Relaxed structures from a DFT study of the gas-phase oxidative addition RuCl2(CO)2 + NH3 → RuH(NH2)Cl2(CO)2

They can include metastable forms and fragments. Learned potentials proposed many of the starting structures.

A free molecule (2 C, 2 Cl, 3 H, 1 N, 2 O and 1 Ru atoms, singlet), relaxed in ωB97X-D3(BJ):
11
pbc="F F F"
Ru 0.133 -0.17 -0.103
C -1.285 0.728 -1.025
O -2.126 1.263 -1.567
C -0.903 -1.623 0.766
O -1.444 -2.445 1.316
Cl 0.016 -1.836 -1.742
Cl 1.936 -1.197 1.024
H -0.539 0.36 1.21
N 1.195 1.35 -0.072
H 2.099 1.255 0.383
H 0.917 2.317 -0.191

The reactants' complex (2 C, 2 Cl, 3 H, 1 N, 2 O and 1 Ru atoms, singlet), relaxed in ωB97X-D3(BJ):
11
pbc="F F F"
Ru -0.508 -0.035 -0.171
C -1.773 -0.929 -1.267
O -2.527 -1.466 -1.923
C 0.77 -1.16 -0.752
O 1.6 -1.863 -1.108
Cl -0.206 1.708 -1.68
Cl -1.159 -1.159 1.758
N 0.794 1.085 1.124
H 0.457 1.001 2.081
H 1.756 0.761 1.11
H 0.796 2.058 0.827
